Relaxed structures from a DFT study of interstitial H in amorphous Ga-Zn oxide (Ga:Zn = 1:1)

They can include metastable forms and reference structures, such as a clean host or a free molecule. Learned potentials proposed many of the starting structures, and made any amorphous part.

A periodic cell (Ga36HO90Zn36, charge +1), relaxed in r2SCAN:
163
Lattice="12.6973 0 0 0 12.6973 0 0 0 12.6973" pbc="T T T"
O 8.111 1.098 0.091
Zn 7.06 7.245 0.11
O 5.472 1.046 0.185
O 0.455 7.236 0.246
Zn 6.739 2.521 0.445
Zn 3.693 1.114 0.797
O 7.289 11.319 0.913
O 2.961 12.001 0.92
Ga 0.584 5.495 0.958
Zn 12.053 8.774 1.216
O 7.95 8.499 1.338
O 10.364 12.485 1.406
Ga 11.319 1.49 1.45
Zn 10.073 4.656 1.529
O 5.87 6.228 1.507
Ga 8.479 12.683 1.51
Zn 1.25 11.718 1.682
O 3.134 8.151 1.777
O 0.368 1.514 2.034
O 1.867 4.732 2.114
O 11.822 5.365 2.11
O 0.604 9.945 2.111
Ga 6.959 9.853 2.091
O 7.091 3.383 2.153
Zn 1.801 2.829 2.321
O 10.347 2.825 2.315
O 8.702 5.818 2.323
O 10.77 8.008 2.504
O 3.357 1.786 2.599
Ga 6.959 5.167 2.561
Zn 4.721 7.415 2.627
Ga 8.98 7.641 2.617
Ga 1.851 8.839 2.852
O 7.856 0.695 3.067
O 5.615 9.089 3.098
Ga 11.788 6.722 3.343
O 0.892 7.281 3.319
O 8.018 10.619 3.373
O 4.862 11.881 3.541
Ga 7.369 2.367 3.64
Ga 2.048 5.816 3.589
Ga 3.559 0.445 3.83
O 1.797 12.291 3.757
Zn 0.394 0.968 3.941
Zn 6.707 12.089 3.892
Ga 10.409 2.534 4.113
O 3.712 6.367 4.071
O 11.182 0.835 4.202
O 6.459 5.237 4.312
Zn 4.462 10.119 4.293
O 8.407 7.981 4.395
O 2.532 9.634 4.386
O 8.746 2.799 4.811
Zn 10.685 11.817 4.776
O 6.033 2.259 4.893
Ga 1.45 10.96 5.01
O 1.448 2.135 5.06
O 1.144 5.201 5.051
O 11.281 6.551 5.066
Ga 8.171 9.84 5.053
O 12.382 10.883 5.309
O 11.487 3.376 5.422
Zn 7.218 6.624 5.376
O 9.95 10.173 5.46
Zn 5.621 4.023 5.554
O 3.818 0.582 5.681
Ga 0.647 3.616 5.739
O 7.225 11.488 5.676
Zn 9.792 7.518 5.833
Ga 3.876 6.454 5.911
Zn 0.392 6.737 6.147
Zn 5.553 0.904 6.232
O 5.515 7.258 6.248
O 4.564 9.995 6.343
Zn 10.544 4.928 6.42
O 8.805 5.933 6.423
Ga 11.463 9.729 6.531
O 9.913 0.144 6.629
Zn 2.221 1.161 6.577
Zn 7.998 2.801 6.641
O 2.359 7.15 6.632
Zn 11.032 1.804 6.757
O 4.164 4.763 6.769
O 7.611 8.975 6.75
O 1.839 11.63 6.828
Ga 8.131 12.324 6.987
O 12.672 8.462 7.082
Ga 5.793 8.86 7.112
H 10.411 12.186 7.216
O 6.723 4.075 7.338
O 7.086 1.1 7.41
O 9.793 3.169 7.42
O 12.627 1.015 7.5
O 0.97 3.687 7.547
Ga 3.395 10.762 7.53
O 11.817 5.926 7.606
O 10.156 8.421 7.606
O 11.362 11.057 7.869
Ga 0.271 11.96 7.899
Zn 8.047 5.554 8.102
Zn 2.81 3.656 8.303
Ga 5.354 4.973 8.264
Ga 2.375 7.752 8.338
Ga 8.692 9.37 8.251
O 8.417 11.193 8.348
O 2.628 1.628 8.435
Ga 11.685 7.622 8.561
O 2.556 9.55 8.625
O 4.441 11.85 8.589
Zn 0.484 2.252 8.905
O 6.456 6.301 8.884
Zn 0.083 5.026 9.001
O 5.899 9.112 8.976
O 3.871 6.94 9.136
Ga 9.712 3.254 9.244
Ga 3.701 0.575 9.508
Zn 6.993 1.187 9.455
O 4.295 4.175 9.547
O 1.142 6.918 9.47
O 8.895 4.831 9.655
O 0.454 11.655 9.729
O 8.788 1.802 9.839
O 11.498 3.428 9.804
Zn 11.156 10.585 9.81
Ga 5.487 7.514 9.877
O 12.228 8.988 9.914
Zn 5.577 10.815 9.858
O 5.176 1.585 9.971
O 1.657 4.267 9.967
O 9.185 9.47 10.061
Zn 1.31 9.844 10.101
O 11.198 6.571 10.188
Zn 8.6 11.336 10.311
Zn 2.788 5.844 10.358
O 6.944 12.173 10.546
O 0.73 1.796 10.788
O 2.792 12.43 10.911
Ga 4.767 3.046 11.012
Ga 9.703 5.806 10.979
O 10.301 11.956 11.044
Zn 12.684 7.443 11.105
Ga 0.963 0.039 11.164
Zn 9.5 1.131 11.474
Ga 1.721 3.227 11.468
Ga 11.547 3.426 11.671
O 5.543 7.312 11.656
O 2.317 9.526 11.717
O 8.714 7.044 11.832
Zn 9.56 8.696 11.811
O 5.087 10.84 11.767
O 3.28 2.621 12.091
O 5.881 3.963 12.097
Ga 3.317 11.01 12.138
O 2.983 5.978 12.242
O 10.255 4.592 12.268
Ga 6.259 12.227 12.311
O 11.078 1.819 12.36
O 0.407 4.039 12.497
Zn 4.854 5.593 12.566
Zn 2.588 7.835 12.664
O 10.881 9.689 12.693
Ga 11.101 11.495 12.669
O 0.165 12.031 12.658

A periodic cell (Ga36HO90Zn36, charge +1), relaxed in HSE06:
163
Lattice="12.6973 0 0 0 12.6973 0 0 0 12.6973" pbc="T T T"
O 8.108 1.093 0.088
Zn 7.076 7.247 0.105
O 5.478 1.034 0.185
O 0.449 7.229 0.244
Zn 6.734 2.519 0.447
Zn 3.705 1.107 0.802
O 7.285 11.318 0.918
O 2.961 11.997 0.912
Ga 0.576 5.497 0.962
Zn 12.039 8.773 1.225
O 7.942 8.493 1.354
O 10.357 12.493 1.394
Ga 11.316 1.497 1.458
Zn 10.071 4.66 1.534
O 5.873 6.227 1.505
Ga 8.474 12.682 1.502
Zn 1.26 11.687 1.67
O 3.116 8.144 1.794
O 0.359 1.548 2.038
O 1.857 4.745 2.118
O 11.82 5.372 2.112
Ga 6.957 9.848 2.093
O 0.603 9.932 2.12
O 7.087 3.385 2.159
Zn 1.811 2.841 2.317
O 10.349 2.829 2.324
O 8.697 5.821 2.325
O 10.764 7.998 2.514
O 3.356 1.784 2.601
Ga 6.957 5.167 2.559
Zn 4.716 7.412 2.623
Ga 8.975 7.639 2.624
Ga 1.841 8.829 2.872
O 7.849 0.696 3.052
O 5.6 9.097 3.082
O 0.884 7.278 3.342
Ga 11.784 6.718 3.35
O 8.012 10.609 3.374
Ga 7.378 2.364 3.636
Ga 2.041 5.814 3.599
O 4.861 11.891 3.555
Ga 3.558 0.449 3.833
O 1.8 12.293 3.761
Zn 0.401 0.976 3.929
Zn 6.714 12.083 3.883
Ga 10.414 2.522 4.115
O 3.702 6.362 4.077
O 11.184 0.828 4.175
O 6.459 5.25 4.305
Zn 4.457 10.124 4.287
O 8.407 7.986 4.399
O 2.525 9.642 4.389
O 8.753 2.782 4.808
Zn 10.703 11.81 4.769
O 6.051 2.266 4.895
O 1.133 5.188 5.049
Ga 1.452 10.969 5.013
O 1.434 2.132 5.076
O 11.271 6.542 5.065
Ga 8.181 9.844 5.054
O 12.389 10.873 5.305
O 11.481 3.362 5.431
Zn 7.218 6.628 5.379
Zn 5.623 4.032 5.54
O 9.96 10.166 5.459
O 3.825 0.603 5.676
Ga 0.638 3.611 5.747
O 7.246 11.497 5.668
Zn 9.788 7.515 5.835
Ga 3.878 6.458 5.911
Zn 0.386 6.732 6.147
Zn 5.564 0.914 6.225
O 5.51 7.273 6.242
O 4.565 10.003 6.349
Zn 10.538 4.931 6.42
O 8.799 5.938 6.436
Ga 11.472 9.732 6.532
O 9.925 0.142 6.617
Zn 2.234 1.161 6.577
Zn 7.998 2.798 6.637
O 2.36 7.139 6.635
Zn 11.025 1.809 6.776
O 4.172 4.769 6.759
O 7.61 8.993 6.754
O 1.838 11.633 6.83
Ga 8.145 12.329 6.977
O 12.666 8.457 7.08
Ga 5.793 8.866 7.11
H 10.421 12.19 7.2
O 6.721 4.068 7.333
O 7.097 1.092 7.412
O 9.785 3.172 7.436
O 12.611 1.016 7.529
Ga 3.389 10.754 7.533
O 0.967 3.686 7.551
O 11.814 5.93 7.608
O 10.162 8.429 7.602
O 11.377 11.06 7.862
Ga 0.276 11.967 7.905
Zn 8.038 5.541 8.113
Ga 8.708 9.386 8.234
Zn 2.808 3.648 8.312
Ga 5.353 4.96 8.252
Ga 2.37 7.743 8.336
O 8.445 11.204 8.333
O 2.63 1.623 8.438
Ga 11.684 7.624 8.557
O 2.538 9.54 8.608
O 4.418 11.838 8.603
Zn 0.488 2.254 8.915
O 6.439 6.296 8.865
Zn 0.085 5.026 8.995
O 5.88 9.106 8.971
O 3.86 6.945 9.143
Ga 9.708 3.257 9.256
Ga 3.698 0.572 9.514
Zn 6.995 1.18 9.46
O 4.302 4.165 9.535
O 1.139 6.911 9.468
O 8.897 4.832 9.667
O 0.457 11.656 9.73
O 11.492 3.433 9.816
Zn 11.168 10.591 9.8
O 8.787 1.811 9.855
Ga 5.482 7.505 9.866
O 12.229 8.986 9.912
Zn 5.57 10.807 9.861
O 5.171 1.58 9.972
O 1.662 4.258 9.968
O 9.181 9.479 10.043
Zn 1.314 9.841 10.098
O 11.185 6.583 10.184
Zn 8.609 11.346 10.293
Zn 2.78 5.846 10.36
O 6.945 12.161 10.547
O 0.73 1.793 10.797
O 2.784 12.43 10.911
Ga 4.761 3.043 11.005
Ga 9.707 5.805 10.984
O 10.304 11.954 11.047
Zn 12.68 7.434 11.099
Ga 0.96 0.038 11.167
Zn 9.508 1.134 11.484
Ga 1.719 3.224 11.468
O 5.572 7.303 11.638
Ga 11.55 3.433 11.678
O 2.322 9.529 11.716
O 8.741 7.048 11.845
Zn 9.579 8.703 11.775
O 5.084 10.843 11.768
O 3.277 2.619 12.082
O 5.875 3.951 12.087
Ga 3.318 11.011 12.132
O 3 5.991 12.234
O 10.263 4.597 12.271
Ga 6.262 12.219 12.31
O 11.08 1.833 12.371
O 0.412 4.052 12.487
Zn 4.87 5.599 12.557
Zn 2.583 7.837 12.68
O 10.883 9.694 12.694
Ga 11.101 11.497 12.67
O 0.161 12.034 12.658

A periodic cell (Ga36HO90Zn36, net moment 1 μB), relaxed in r2SCAN:
163
Lattice="12.6973 0 0 0 12.6973 0 0 0 12.6973" pbc="T T T"
O 8.076 1.006 0.103
O 5.436 1.067 0.085
Zn 7.05 7.325 0.103
O 0.47 7.21 0.259
Zn 6.746 2.485 0.463
Zn 3.665 1.103 0.762
O 2.945 11.988 0.918
Ga 0.604 5.457 0.973
O 7.216 11.306 0.971
Zn 12.013 8.771 1.243
O 10.35 12.377 1.342
O 5.848 6.2 1.535
O 7.851 8.467 1.452
Ga 8.481 12.6 1.536
Ga 11.338 1.367 1.55
Zn 10.062 4.608 1.626
Zn 1.181 11.824 1.621
O 3.116 8.109 1.758
O 0.469 1.307 1.946
O 11.824 5.363 2.11
O 0.595 9.986 2.082
O 7.105 3.368 2.151
O 1.834 4.668 2.178
Ga 6.895 9.845 2.155
O 10.43 2.79 2.359
O 8.709 5.791 2.417
Zn 1.83 2.758 2.521
O 3.445 1.758 2.58
Ga 6.956 5.154 2.576
Zn 4.688 7.371 2.647
Ga 8.962 7.629 2.64
O 10.757 8.005 2.55
Ga 1.829 8.839 2.796
O 7.919 0.691 3.083
O 5.555 9.048 3.131
O 0.871 7.284 3.318
Ga 11.771 6.699 3.361
O 7.986 10.607 3.41
Ga 7.433 2.371 3.642
Ga 2.008 5.808 3.616
O 4.932 11.857 3.599
Ga 3.641 0.435 3.825
O 1.885 12.282 3.802
O 11.225 0.746 3.887
Zn 0.428 0.883 3.927
Zn 6.776 12.112 3.983
O 3.676 6.331 4.109
Ga 10.423 2.414 4.17
O 6.424 5.208 4.324
Zn 4.456 10.095 4.313
O 8.411 7.975 4.435
O 2.532 9.568 4.351
O 1.507 2.242 4.815
O 8.785 2.927 4.777
O 6.145 2.209 4.942
Ga 1.506 10.915 4.987
Zn 10.708 11.935 4.972
O 1.077 5.199 5.068
O 11.247 6.482 5.082
Ga 8.199 9.849 5.09
Zn 7.216 6.597 5.364
O 9.996 10.166 5.434
O 11.476 3.253 5.501
O 12.462 10.984 5.47
Zn 5.663 3.963 5.581
O 3.888 0.707 5.662
Ga 0.613 3.573 5.689
O 7.29 11.501 5.758
Ga 3.866 6.398 5.948
Zn 9.788 7.495 5.864
O 9.828 0.48 6.247
Zn 0.342 6.691 6.184
Zn 5.645 0.815 6.271
O 5.505 7.207 6.254
O 4.585 9.951 6.328
Zn 10.502 4.885 6.431
Zn 2.231 1.15 6.452
O 8.775 5.933 6.455
Zn 8.041 2.717 6.616
Ga 11.43 9.698 6.557
O 2.341 7.04 6.702
O 4.17 4.691 6.808
O 7.607 8.968 6.772
O 1.993 11.565 6.754
Zn 11.029 1.765 6.997
Ga 8.364 12.369 6.966
O 0.194 0.925 7.099
O 12.668 8.427 7.06
Ga 5.795 8.809 7.109
O 6.761 4.023 7.36
O 7.16 1.054 7.453
O 9.763 3.231 7.495
O 0.971 3.599 7.506
O 10.178 8.419 7.624
Ga 3.441 10.678 7.555
Ga 0.311 11.846 7.616
O 11.739 5.888 7.679
O 11.4 11.038 7.838
Zn 8.031 5.583 8.139
Ga 8.704 9.37 8.242
Zn 2.841 3.647 8.253
Ga 5.396 4.864 8.292
O 8.634 11.219 8.328
O 2.649 1.611 8.384
Ga 2.28 7.699 8.389
Ga 11.732 7.622 8.617
O 2.508 9.503 8.605
O 4.458 11.806 8.591
H 11.442 1.709 8.707
Zn 0.608 2.032 8.736
Zn 0.082 4.904 8.946
O 6.38 6.29 8.871
O 5.742 9.088 8.957
Ga 9.662 3.312 9.323
O 3.75 6.948 9.256
O 0.898 6.945 9.414
Ga 3.715 0.546 9.472
Zn 7.034 1.133 9.451
O 0.536 11.742 9.541
O 4.303 4.144 9.59
O 8.806 4.872 9.733
Zn 11.329 10.832 9.739
O 5.189 1.561 9.918
O 8.786 1.838 9.929
O 11.412 3.622 9.933
O 1.679 4.276 9.918
Ga 5.424 7.5 9.887
O 12.203 9.108 9.945
Zn 5.595 10.783 9.881
O 8.713 9.281 10.072
Zn 1.314 9.896 10.087
Zn 8.592 11.206 10.31
Zn 2.904 5.699 10.426
O 10.934 6.902 10.355
O 6.968 12.135 10.541
O 0.684 1.787 10.663
O 2.797 12.43 10.895
Ga 4.771 2.955 11.043
O 10.277 11.899 11.015
Ga 0.961 0.033 11.07
Ga 9.624 5.765 11.101
Zn 12.641 7.513 11.147
Ga 1.668 3.198 11.403
Zn 9.801 8.507 11.446
Zn 9.515 1.086 11.523
O 5.526 7.281 11.665
O 2.335 9.51 11.687
Ga 11.498 3.396 11.774
O 5.085 10.848 11.778
O 3.221 2.569 12.032
O 5.862 3.915 12.114
O 8.76 7.008 12.054
Ga 3.312 11.004 12.137
O 2.985 5.927 12.297
Ga 6.283 12.233 12.309
O 11.098 1.757 12.429
O 10.189 4.533 12.361
O 0.407 4.023 12.481
O 0.159 11.936 12.509
Zn 4.879 5.559 12.603
Zn 2.582 7.807 12.638
O 10.885 9.581 12.622
Ga 11.094 11.383 12.621

A periodic cell (Ga36HO90Zn36, net moment 1 μB), relaxed in HSE06:
163
Lattice="12.6973 0 0 0 12.6973 0 0 0 12.6973" pbc="T T T"
O 7.995 0.966 0.132
O 5.352 1.06 0.061
Zn 7.005 7.302 0.116
O 0.46 7.194 0.247
Zn 6.674 2.453 0.512
Zn 3.558 1.074 0.732
O 2.864 11.96 0.893
Ga 0.661 5.458 0.972
O 7.121 11.282 0.972
Zn 11.983 8.747 1.214
O 10.261 12.277 1.317
Zn 1.028 11.822 1.432
O 7.818 8.452 1.45
Ga 8.407 12.532 1.538
Ga 11.26 1.226 1.583
O 5.825 6.177 1.552
Zn 10.075 4.661 1.711
O 0.359 0.968 1.8
O 3.066 8.082 1.771
O 0.546 10.008 2.018
O 11.884 5.364 2.132
O 7.086 3.36 2.18
O 1.942 4.817 2.209
Ga 6.86 9.827 2.154
O 10.485 2.793 2.303
O 8.684 5.8 2.438
O 10.732 7.974 2.519
O 3.557 1.752 2.57
Ga 6.94 5.145 2.592
Zn 4.676 7.378 2.644
Ga 8.939 7.638 2.637
Ga 1.805 8.926 2.752
Zn 2.312 3.083 2.896
O 7.924 0.68 3.081
O 5.535 9.04 3.132
Ga 11.775 6.722 3.36
O 0.833 7.407 3.354
O 7.986 10.594 3.373
Ga 7.495 2.364 3.647
Ga 2.018 6.001 3.624
O 4.961 11.836 3.611
Zn 0.514 0.979 3.732
Ga 3.703 0.424 3.821
O 11.271 0.802 3.876
Zn 6.801 12.099 3.996
O 1.951 12.396 3.955
Ga 10.49 2.479 4.112
O 3.703 6.385 4.151
O 6.426 5.234 4.338
O 2.505 9.631 4.311
Zn 4.448 10.085 4.32
O 8.407 7.981 4.428
O 1.545 2.396 4.662
O 8.858 2.954 4.745
Zn 10.725 11.954 4.919
O 6.281 2.237 5.014
O 1.081 5.299 5.028
Ga 1.52 10.972 5.003
O 11.251 6.504 5.074
Ga 8.229 9.848 5.061
Zn 7.227 6.618 5.38
O 10.04 10.146 5.351
O 11.519 3.325 5.457
O 12.49 11.062 5.546
O 3.948 0.838 5.62
Ga 0.646 3.663 5.622
Zn 5.744 3.984 5.618
O 7.326 11.457 5.744
Zn 9.785 7.491 5.849
Ga 3.9 6.403 5.984
Zn 0.342 6.777 6.146
O 9.802 0.447 6.198
Zn 5.662 0.865 6.307
O 5.531 7.195 6.313
O 4.571 9.934 6.333
Zn 2.243 1.077 6.368
Zn 10.52 4.883 6.445
O 8.798 5.922 6.462
Zn 8.083 2.68 6.585
Ga 11.399 9.718 6.556
O 2.365 7.024 6.73
Zn 11.047 1.751 6.814
O 4.246 4.695 6.833
O 7.612 8.958 6.753
O 2.012 11.612 6.77
Ga 8.37 12.337 6.961
O 0.138 0.99 7.147
O 12.648 8.463 7.051
Ga 5.804 8.822 7.111
O 1.105 3.66 7.414
O 6.827 3.999 7.411
O 7.183 1.022 7.464
O 9.838 3.141 7.518
Ga 0.243 11.87 7.523
O 10.168 8.423 7.609
Ga 3.43 10.67 7.556
O 11.754 5.899 7.688
O 11.325 11.068 7.811
Zn 2.997 3.629 8.146
Zn 8.07 5.573 8.152
Ga 8.684 9.35 8.228
O 2.777 1.605 8.286
Ga 5.466 4.842 8.343
O 8.603 11.192 8.324
Ga 2.342 7.688 8.412
Zn 0.873 2.064 8.606
Ga 11.712 7.645 8.605
O 2.525 9.486 8.604
O 4.462 11.775 8.593
Zn 0.365 5.066 8.761
O 6.44 6.254 8.946
O 5.739 9.054 8.96
Ga 9.556 3.192 9.309
O 3.784 6.899 9.262
Zn 6.976 1.055 9.446
O 0.926 6.959 9.401
O 0.52 11.708 9.433
Ga 3.72 0.511 9.46
O 4.332 4.118 9.606
O 8.899 4.821 9.714
Zn 11.312 10.835 9.701
O 5.16 1.537 9.932
O 1.682 4.224 9.889
Ga 5.445 7.476 9.902
O 12.167 9.09 9.917
Zn 5.554 10.733 9.902
O 8.7 1.767 9.963
O 8.651 9.238 10.046
Zn 1.281 9.88 10.045
H 11.857 2.492 10.088
O 11.295 3.302 10.118
Zn 8.532 11.157 10.298
Zn 2.975 5.612 10.429
O 10.921 6.88 10.354
O 0.594 1.77 10.522
O 6.917 12.086 10.562
Ga 0.895 0.003 10.947
O 2.734 12.431 10.851
O 10.208 11.866 10.984
Ga 4.724 2.896 11.081
Ga 9.6 5.771 11.097
Zn 12.619 7.498 11.134
Ga 1.577 3.166 11.376
Zn 9.745 8.485 11.417
Zn 9.433 1.025 11.557
O 5.477 7.264 11.681
O 2.297 9.485 11.656
O 5.011 10.842 11.777
O 3.123 2.521 11.992
Ga 11.378 3.401 12.047
O 8.677 6.996 11.991
Ga 3.241 10.992 12.111
O 5.785 3.875 12.156
O 2.939 5.893 12.295
O 0.077 11.818 12.304
Ga 6.207 12.222 12.311
O 10.117 4.598 12.432
O 11.02 1.7 12.467
O 0.366 4.003 12.5
Zn 4.838 5.538 12.634
Zn 2.565 7.792 12.63
O 10.829 9.529 12.6
Ga 11.019 11.324 12.572

A periodic cell (Ga36HO90Zn36, charge -1), relaxed in r2SCAN:
163
Lattice="12.6973 0 0 0 12.6973 0 0 0 12.6973" pbc="T T T"
O 8.068 0.991 0.084
O 5.427 1.067 0.079
Zn 7.059 7.323 0.104
O 0.47 7.213 0.262
Zn 6.745 2.479 0.455
Zn 3.649 1.108 0.76
O 2.94 11.989 0.94
Ga 0.61 5.461 0.988
O 7.208 11.302 0.967
Zn 12.009 8.796 1.247
O 10.344 12.36 1.323
O 5.854 6.198 1.537
O 7.853 8.465 1.458
Ga 8.482 12.593 1.521
Ga 11.343 1.347 1.59
Zn 1.147 11.896 1.614
Zn 10.077 4.601 1.669
O 3.128 8.107 1.739
O 0.474 1.227 1.952
O 0.618 10.01 2.034
O 7.117 3.37 2.137
O 11.834 5.38 2.135
O 1.847 4.693 2.192
Ga 6.897 9.845 2.157
O 10.447 2.788 2.393
O 8.714 5.796 2.435
O 3.473 1.759 2.578
Zn 1.863 2.787 2.643
Ga 6.964 5.153 2.576
Zn 4.687 7.372 2.647
O 10.756 8.023 2.553
Ga 8.964 7.635 2.652
Ga 1.84 8.861 2.759
O 7.92 0.693 3.065
O 5.557 9.05 3.126
O 0.874 7.315 3.311
Ga 11.777 6.727 3.375
O 7.984 10.608 3.413
Ga 7.438 2.372 3.633
Ga 1.998 5.834 3.629
O 4.941 11.869 3.648
Ga 3.646 0.448 3.839
O 11.227 0.739 3.864
O 1.906 12.307 3.858
Zn 0.431 0.882 3.983
Zn 6.792 12.124 3.991
O 3.675 6.344 4.111
Ga 10.423 2.396 4.211
O 6.425 5.195 4.321
O 2.564 9.564 4.308
Zn 4.47 10.094 4.323
O 8.404 7.978 4.445
O 1.498 2.379 4.652
O 8.773 2.933 4.775
O 6.131 2.197 4.911
Ga 1.511 10.883 4.967
Zn 10.739 11.921 4.962
O 1.068 5.234 5.088
O 11.242 6.512 5.091
Ga 8.193 9.85 5.098
O 12.434 10.828 5.251
Zn 7.225 6.573 5.372
O 11.464 3.258 5.525
O 9.967 10.182 5.481
Zn 5.646 3.946 5.571
O 3.879 0.774 5.675
Ga 0.596 3.588 5.681
O 7.285 11.5 5.769
Zn 9.785 7.507 5.888
Ga 3.87 6.398 5.95
O 9.819 0.506 6.188
Zn 0.342 6.702 6.203
Zn 5.646 0.834 6.277
O 5.52 7.194 6.254
O 4.604 9.922 6.337
Zn 2.237 1.164 6.462
Zn 10.496 4.88 6.463
O 8.768 5.951 6.479
Ga 11.486 9.705 6.503
Zn 8.051 2.728 6.625
O 2.361 7.065 6.712
O 1.997 11.416 6.74
O 0.34 0.867 6.838
O 4.16 4.688 6.782
O 7.617 8.978 6.791
Ga 8.387 12.374 6.948
Zn 11.006 1.713 7.081
O 12.695 8.431 7.074
Ga 5.811 8.785 7.122
O 6.733 4.008 7.351
O 7.168 1.049 7.451
O 9.724 3.283 7.505
O 0.951 3.571 7.503
O 10.207 8.441 7.629
Ga 3.451 10.62 7.572
Ga 0.4 11.914 7.627
O 11.745 5.902 7.689
O 11.494 11.079 7.748
Zn 8.026 5.534 8.155
Ga 8.736 9.391 8.234
Zn 2.783 3.575 8.317
Ga 5.361 4.854 8.273
O 8.721 11.244 8.32
O 2.612 1.577 8.423
Ga 2.285 7.684 8.412
Ga 11.74 7.645 8.621
O 4.446 11.783 8.597
H 11.441 1.481 8.685
Zn 0.386 2.022 8.684
O 2.555 9.472 8.678
O 6.367 6.263 8.868
Zn 0.055 4.907 8.976
O 5.732 9.069 8.968
Ga 9.691 3.311 9.328
O 3.756 6.911 9.26
O 0.885 6.97 9.434
Ga 3.705 0.53 9.475
Zn 7.041 1.137 9.452
O 0.565 11.759 9.526
O 4.287 4.117 9.581
Zn 11.333 10.895 9.653
O 8.794 4.858 9.764
O 5.189 1.543 9.916
O 8.777 1.857 9.946
O 1.663 4.295 9.931
Ga 5.427 7.475 9.89
O 12.178 9.149 9.939
Zn 5.573 10.764 9.894
O 11.394 3.716 9.991
O 8.688 9.291 10.062
Zn 1.3 9.9 10.097
Zn 8.592 11.216 10.305
Zn 2.917 5.675 10.442
O 10.924 6.928 10.364
O 6.957 12.121 10.53
O 0.662 1.805 10.654
O 2.797 12.433 10.916
Ga 4.763 2.937 11.039
O 10.285 11.906 10.986
Ga 0.962 0.065 11.054
Ga 9.633 5.758 11.112
Zn 12.627 7.537 11.157
Ga 1.647 3.19 11.399
Zn 9.805 8.511 11.414
Zn 9.533 1.097 11.52
O 5.531 7.274 11.669
O 2.324 9.51 11.698
Ga 11.489 3.414 11.81
O 5.071 10.847 11.789
O 3.21 2.568 12.024
O 8.759 7.018 12.041
O 5.854 3.905 12.107
Ga 3.294 11.006 12.157
O 2.995 5.925 12.307
Ga 6.277 12.233 12.302
O 10.187 4.556 12.409
O 11.086 1.773 12.466
O 0.41 4.025 12.504
O 0.16 11.925 12.466
Zn 4.885 5.552 12.609
Zn 2.579 7.802 12.626
O 10.872 9.581 12.617
Ga 11.099 11.38 12.59
